Relaxed structures from a DFT study of Ca on Ga's site at the coherent twin boundary on (111) in GaAs (F-43m); a rotation twin

They can include metastable forms, forms that only their symmetry keeps from distorting, and reference structures, such as a clean host or a free molecule. Many lattices were held, and may come from another functional. Learned potentials proposed many of the starting structures, and made any amorphous part.

A periodic cell with the fault and a point defect at one site (120 As, 1 Ca and 119 Ga atoms, charge -1), relaxed in r2SCAN:
240
Lattice="12.0318 -6.9465 0 0 13.8931 0 0 0 32.7749" pbc="T T T"
As 10.026 -3.475 2.438
As 4.008 -0.001 2.438
As 8.02 -0.001 2.418
As 2.003 3.471 2.438
As 6.014 3.472 2.435
As 10.026 3.473 2.438
As -0.001 6.946 2.435
As 4.009 6.945 2.418
As 8.021 6.945 2.438
As 2.004 10.42 2.438
As 6.015 10.418 2.435
As -0.001 13.892 2.44
Ga 6.02 -1.156 3.246
Ga 10.021 -1.155 3.246
Ga 8.02 2.309 3.246
Ga 2.009 5.791 3.246
Ga 6.01 5.791 3.246
Ga 4.01 9.255 3.246
Ga -0.001 2.313 3.264
Ga 4.01 2.315 3.258
Ga 10.027 5.789 3.264
Ga -0.001 9.261 3.258
Ga 8.02 9.261 3.258
Ga 2.003 12.735 3.264
As 8.022 -4.632 5.706
As 2.009 -1.161 5.711
As 6.027 -1.156 5.691
As 10.017 -1.149 5.69
As -0.001 2.32 5.711
As 4.008 2.313 5.706
As 8.016 2.302 5.69
As 2.013 5.797 5.691
As 6.002 5.791 5.69
As 10.021 5.786 5.711
As 4.014 9.249 5.691
As -0.001 9.263 5.706
Ga 10.025 -5.789 6.544
Ga 4.032 -2.329 6.497
Ga 8.025 -2.317 6.533
Ga 2.005 1.158 6.544
Ga 6.012 1.154 6.533
Ga 10.025 1.162 6.533
Ga 4.006 4.629 6.533
Ga 7.998 4.617 6.496
Ga -0.001 4.656 6.497
Ga 2.006 8.108 6.534
Ga 6.019 8.101 6.533
Ga -0.001 11.576 6.544
As 4.048 -2.338 8.944
As 7.982 4.608 8.943
As -0.001 4.675 8.943
As 10.033 -5.793 9.005
As 8.031 -2.319 8.998
As 6.007 1.149 8.998
As 1.997 1.153 9.005
As 10.023 1.168 8.998
As 3.999 4.628 8.998
As 2.008 8.114 8.998
As 6.023 8.096 8.998
As -0.001 11.585 9.005
Ga 8.029 -4.637 9.827
Ga 2.06 -1.19 9.787
Ga 6.023 -1.168 9.82
Ga 10.029 -1.147 9.819
Ga 4 2.309 9.827
Ga 8.008 2.312 9.819
Ga -0.001 2.379 9.786
Ga 2 5.799 9.82
Ga 6.007 5.779 9.819
Ga 9.969 5.756 9.786
Ga -0.001 9.272 9.827
Ga 4.021 9.259 9.82
As 2.211 -1.277 12.182
As 0 2.555 12.181
As 9.817 5.668 12.18
As 8.037 -4.64 12.281
As 6.066 -1.176 12.274
As 10.017 -1.105 12.274
As 3.995 2.306 12.281
As 7.98 2.281 12.274
As 2.015 5.841 12.275
As 5.965 5.771 12.274
As 4.051 9.228 12.274
As 0 9.281 12.281
Ga 6.033 -3.484 13.091
Ga 10.027 -3.411 13.072
Ga 4.064 -0.032 13.073
Ga 8.021 0 13.097
Ga 9.971 3.442 13.072
Ga 2.004 3.536 13.072
Ga 5.998 3.463 13.091
Ga 4.01 6.947 13.097
Ga 7.966 6.914 13.072
Ca 12.029 6.946 13.137
Ga 0 6.967 13.09
Ga 2.06 10.389 13.073
As 10.029 -3.48 15.548
As 4.003 0.003 15.548
As 2.003 3.466 15.548
As 10.032 3.48 15.548
As 8.029 6.948 15.548
As 2.001 10.426 15.548
As 6.018 -3.474 15.553
As 8.022 0.001 15.56
As 6.014 3.472 15.554
As 0.001 6.949 15.553
As 4.012 6.946 15.56
As 0 0.001 15.866
Ga 10.012 -5.78 16.45
Ga 4.008 -2.314 16.364
Ga 8.029 -2.32 16.367
Ga 6.008 1.154 16.368
Ga 10.028 1.167 16.367
Ga 0 4.628 16.363
Ga 4.003 4.626 16.368
Ga 8.024 4.632 16.364
Ga 2.005 8.114 16.368
Ga 6.024 8.1 16.367
Ga 2.019 1.166 16.45
Ga 0 11.562 16.45
As 4.01 -2.314 18.828
As 8.018 -2.315 18.833
As 6.019 1.163 18.834
As 10.031 1.154 18.833
As 0.001 4.63 18.828
As 4.017 4.631 18.834
As 8.024 4.633 18.829
As 2.004 8.101 18.834
As 6.015 8.109 18.833
As 9.992 -5.767 18.896
As 2.043 1.18 18.896
As 0.001 11.537 18.896
Ga 6.014 -1.154 19.644
Ga 10.025 -1.161 19.644
Ga 8.027 2.316 19.644
Ga 2.008 5.785 19.644
Ga 6.019 5.793 19.644
Ga 4.007 9.263 19.644
Ga 7.997 -4.616 19.688
Ga 2.007 -1.157 19.655
Ga 0.001 2.317 19.655
Ga 4.036 2.33 19.689
Ga 10.027 5.789 19.656
Ga 0.001 9.234 19.688
As 8.009 -4.622 22.135
As 2.009 -1.159 22.114
As 6.016 -1.156 22.105
As 10.028 -1.158 22.106
As 0.001 2.319 22.114
As 4.026 2.324 22.136
As 8.024 2.317 22.106
As 2.007 5.788 22.106
As 6.018 5.79 22.106
As 10.025 5.788 22.115
As 0.001 9.247 22.136
As 4.011 9.263 22.105
Ga 6.006 -3.466 22.942
Ga 10.026 -3.47 22.933
Ga 0.001 0.001 22.93
Ga 4.014 0.001 22.933
Ga 8.022 0 22.927
Ga 2.008 3.476 22.933
Ga 6.028 3.48 22.943
Ga 10.026 3.471 22.933
Ga 0.001 6.935 22.943
Ga 4.011 6.947 22.927
Ga 8.019 6.947 22.933
Ga 2.007 10.418 22.933
As 6.012 -3.47 25.409
As 10.027 -3.472 25.403
As 0.001 0 25.401
As 4.012 0 25.403
As 8.022 0.001 25.399
As 2.006 3.474 25.403
As 6.022 3.477 25.41
As 10.027 3.473 25.403
As 0.001 6.941 25.409
As 4.011 6.947 25.399
As 8.021 6.947 25.403
As 2.007 10.419 25.403
Ga 8.021 -4.63 26.217
Ga 2.006 -1.157 26.22
Ga 6.017 -1.155 26.223
Ga 10.025 -1.158 26.223
Ga 0.001 2.316 26.22
Ga 4.013 2.317 26.217
Ga 8.024 2.315 26.223
Ga 2.009 5.788 26.223
Ga 6.017 5.792 26.223
Ga 10.028 5.789 26.22
Ga 0.001 9.261 26.217
Ga 4.01 9.261 26.223
As 8.021 -4.632 28.67
As 2.005 -1.158 28.673
As 6.016 -1.158 28.674
As 10.025 -1.158 28.675
As -0.001 2.315 28.673
As 4.009 2.314 28.67
As 8.021 2.314 28.675
As 2.006 5.788 28.675
As 6.015 5.789 28.675
As 10.026 5.788 28.673
As -0.001 9.262 28.67
As 4.01 9.261 28.674
Ga 10.026 -5.789 29.489
Ga 4.01 -2.316 29.489
Ga 8.021 -2.318 29.489
Ga 2.005 1.157 29.489
Ga 6.014 1.158 29.489
Ga 10.028 1.158 29.489
Ga 0 4.631 29.489
Ga 4.01 4.629 29.489
Ga 8.021 4.631 29.49
Ga 2.003 8.105 29.489
Ga 6.018 8.105 29.489
Ga 0 11.577 29.489
As 8.02 -2.319 31.94
As 2.004 1.156 31.942
As 6.012 1.157 31.939
As 10.027 1.158 31.94
As -0.001 4.63 31.942
As 4.009 4.627 31.94
As 8.02 4.63 31.942
As 2.002 8.105 31.94
As 6.017 8.104 31.939
As 10.026 8.103 31.942
As -0.001 11.577 31.942
As 4.009 11.577 31.942
Ga 8.02 -0.001 32.748
Ga 4.01 6.945 32.748
Ga 10.026 -3.475 32.762
Ga 4.009 -0.001 32.762
Ga 2.004 3.471 32.762
Ga 6.015 3.472 32.76
Ga 10.026 3.473 32.762
Ga -0.001 6.946 32.76
Ga 8.021 6.946 32.762
Ga 2.004 10.42 32.762
Ga 6.015 10.418 32.76
Ga -0.001 13.892 32.763

A periodic cell with the fault and a point defect at one site (120 As, 1 Ca and 119 Ga atoms, charge -1), relaxed in r2SCAN:
240
Lattice="12.0318 -6.9465 0 0 13.8931 0 0 0 32.7749" pbc="T T T"
Ca -0.001 13.891 0.024
As 10.031 -3.482 2.433
As 4.002 -0.002 2.433
As 8.021 -0.001 2.445
As 2 3.464 2.433
As 6.019 3.474 2.438
As 10.03 3.479 2.433
As 0 6.941 2.439
As 4.01 6.945 2.445
As 8.029 6.944 2.433
As 2.001 10.425 2.433
As 6.012 10.42 2.438
As 0 13.891 2.753
Ga 6.008 -1.154 3.253
Ga 10.027 -1.169 3.253
Ga 0 2.329 3.335
Ga 4.009 2.313 3.25
Ga 8.03 2.319 3.252
Ga 2.005 5.777 3.253
Ga 6.025 5.792 3.252
Ga 10.013 5.779 3.335
Ga 0 9.262 3.25
Ga 4.002 9.266 3.253
Ga 8.022 9.26 3.25
Ga 2.019 12.726 3.335
As 8.022 -4.632 5.715
As 6.018 -1.163 5.717
As 10.031 -1.155 5.717
As 4.01 2.314 5.715
As 8.017 2.316 5.717
As 2.002 5.792 5.717
As 6.015 5.783 5.717
As 0 9.262 5.715
As 4.016 9.263 5.717
As 2.042 -1.18 5.779
As 0 2.357 5.779
As 9.99 5.767 5.778
Ga 10.027 -5.789 6.545
Ga 8.026 -2.314 6.535
Ga 2.006 1.157 6.545
Ga 6.016 1.153 6.535
Ga 10.023 1.161 6.535
Ga 4.007 4.632 6.535
Ga 2.01 8.107 6.535
Ga 6.017 8.099 6.535
Ga 0.001 11.577 6.545
Ga 4.036 -2.33 6.581
Ga 7.998 4.617 6.581
Ga 0.001 4.658 6.581
As 10.025 -5.786 9.019
As 4.024 -2.322 9.043
As 8.025 -2.314 9.011
As 2.008 1.16 9.019
As 6.015 1.156 9.011
As 10.025 1.162 9.011
As 0.001 4.647 9.043
As 4.008 4.632 9.011
As 8.009 4.625 9.043
As 2.008 8.108 9.011
As 6.018 8.102 9.011
As 0.001 11.576 9.019
Ga 8.02 -4.63 9.832
Ga 2.008 -1.158 9.833
Ga 6.025 -1.156 9.84
Ga 10.022 -1.149 9.84
Ga 0 2.319 9.833
Ga 4.012 2.317 9.832
Ga 8.018 2.308 9.84
Ga 2.011 5.797 9.84
Ga 6.007 5.79 9.84
Ga 10.025 5.789 9.833
Ga 0 9.262 9.833
Ga 4.015 9.255 9.84
As 8.02 -4.627 12.287
As 2.007 -1.155 12.288
As 6.021 -1.153 12.293
As 10.024 -1.153 12.293
As 0.001 2.319 12.288
As 4.014 2.319 12.287
As 8.023 2.314 12.293
As 2.011 5.794 12.293
As 6.013 5.794 12.293
As 10.028 5.792 12.288
As 0.001 9.263 12.287
As 4.012 9.26 12.293
Ga 6.016 -3.47 13.104
Ga 10.027 -3.471 13.102
Ga 0.001 0.003 13.104
Ga 4.012 0.003 13.102
Ga 8.022 0.003 13.115
Ga 2.007 3.476 13.102
Ga 6.018 3.477 13.104
Ga 10.028 3.476 13.102
Ga 0.001 6.948 13.104
Ga 4.012 6.949 13.115
Ga 8.022 6.95 13.102
Ga 2.006 10.422 13.102
As 6.016 -3.47 15.558
As 10.027 -3.471 15.557
As 0.001 0.003 15.559
As 4.012 0.003 15.557
As 8.022 0.003 15.566
As 2.006 3.476 15.557
As 6.018 3.477 15.558
As 10.028 3.476 15.557
As 0.001 6.949 15.558
As 4.012 6.949 15.566
As 8.022 6.95 15.557
As 2.006 10.423 15.557
Ga 10.027 -5.786 16.375
Ga 4.011 -2.312 16.375
Ga 8.021 -2.314 16.375
Ga 2.006 1.161 16.375
Ga 6.015 1.162 16.375
Ga 10.029 1.161 16.375
Ga 0.001 4.633 16.375
Ga 4.012 4.632 16.375
Ga 8.023 4.635 16.375
Ga 2.004 8.108 16.375
Ga 6.018 8.109 16.375
Ga 0.001 11.581 16.375
As 10.026 -5.787 18.828
As 4.01 -2.314 18.828
As 8.021 -2.316 18.826
As 2.006 1.159 18.828
As 6.015 1.161 18.826
As 10.029 1.159 18.826
As 0 4.631 18.828
As 4.012 4.63 18.826
As 8.022 4.633 18.828
As 2.003 8.106 18.826
As 6.017 8.108 18.826
As 0 11.579 18.828
Ga 8.021 -4.63 19.649
Ga 2.004 -1.156 19.647
Ga 6.016 -1.154 19.641
Ga 10.024 -1.157 19.641
Ga 0 2.315 19.647
Ga 4.01 2.317 19.649
Ga 8.023 2.315 19.641
Ga 2.007 5.789 19.641
Ga 6.015 5.792 19.641
Ga 10.028 5.791 19.647
Ga 0 9.264 19.649
Ga 4.009 9.262 19.642
As 8.019 -4.63 22.098
As 2.003 -1.157 22.096
As 6.016 -1.153 22.089
As 10.022 -1.16 22.089
As 0 2.314 22.096
As 4.012 2.316 22.098
As 8.025 2.313 22.089
As 2.009 5.786 22.089
As 6.016 5.793 22.089
As 10.027 5.789 22.096
As 0 9.26 22.098
As 4.006 9.26 22.089
Ga 6.006 -3.468 22.908
Ga 10.027 -3.473 22.921
Ga -0.001 0 22.929
Ga 4.01 -0.001 22.921
Ga 8.02 0 22.923
Ga 2.004 3.474 22.921
Ga 6.024 3.478 22.908
Ga 10.025 3.473 22.921
Ga -0.001 6.936 22.908
Ga 4.01 6.946 22.923
Ga 8.02 6.945 22.921
Ga 2.006 10.42 22.921
As 10.024 -3.478 25.382
As 0 -0.001 25.392
As 4.008 0.002 25.382
As 8.021 -0.001 25.387
As 2.007 3.468 25.382
As 6.037 3.484 25.365
As 10.031 3.472 25.382
As 0 6.921 25.365
As 4.011 6.945 25.387
As 8.023 6.949 25.382
As 2.001 10.419 25.382
As 5.994 10.431 25.365
Ga 7.995 -4.617 26.174
Ga 2.006 -1.159 26.22
Ga 6.011 -1.153 26.21
Ga 10.025 -1.166 26.21
Ga 0 2.315 26.22
Ga 4.037 2.329 26.174
Ga 8.029 2.317 26.21
Ga 2.007 5.78 26.21
Ga 6.022 5.793 26.21
Ga 10.026 5.788 26.22
Ga 0 9.231 26.174
Ga 4.003 9.263 26.21
As 4.047 2.335 28.605
As -0.001 9.217 28.605
As 7.984 9.281 28.605
As 6.008 -1.153 28.66
As 10.024 -1.17 28.66
As 0 2.306 28.666
As 8.03 2.317 28.661
As 2.006 5.777 28.66
As 6.023 5.793 28.661
As 10.032 5.79 28.666
As 4.001 9.263 28.66
As 1.999 12.737 28.666
Ga 2.06 1.188 29.444
Ga 9.971 8.134 29.444
Ga 0 11.512 29.443
Ga 8.01 -2.315 29.479
Ga 10.03 1.146 29.479
Ga 6.023 1.164 29.479
Ga 0 4.619 29.488
Ga 4.021 4.631 29.479
Ga 8.03 4.634 29.489
Ga 2.002 8.092 29.479
Ga 6.009 8.111 29.479
Ga 4.002 11.58 29.488
As 2.212 1.274 31.839
As 9.819 8.222 31.84
As -0.001 11.336 31.839
As 7.98 -2.282 31.936
As 10.016 1.103 31.936
As 6.066 1.173 31.936
As -0.001 4.609 31.944
As 8.038 4.638 31.944
As 4.05 4.664 31.936
As 2.015 8.049 31.936
As 5.965 8.12 31.936
As 3.993 11.585 31.944
Ga 9.971 -3.446 32.732
Ga 4.063 0.031 32.732
Ga 10.028 3.408 32.732
Ga 2.06 3.5 32.732
Ga 7.968 6.977 32.732
Ga 2.003 10.355 32.732
Ga 8.021 -0.002 32.758
Ga 6.033 3.481 32.75
Ga 0 6.923 32.75
Ga 4.01 6.944 32.758
Ga 5.998 10.428 32.75
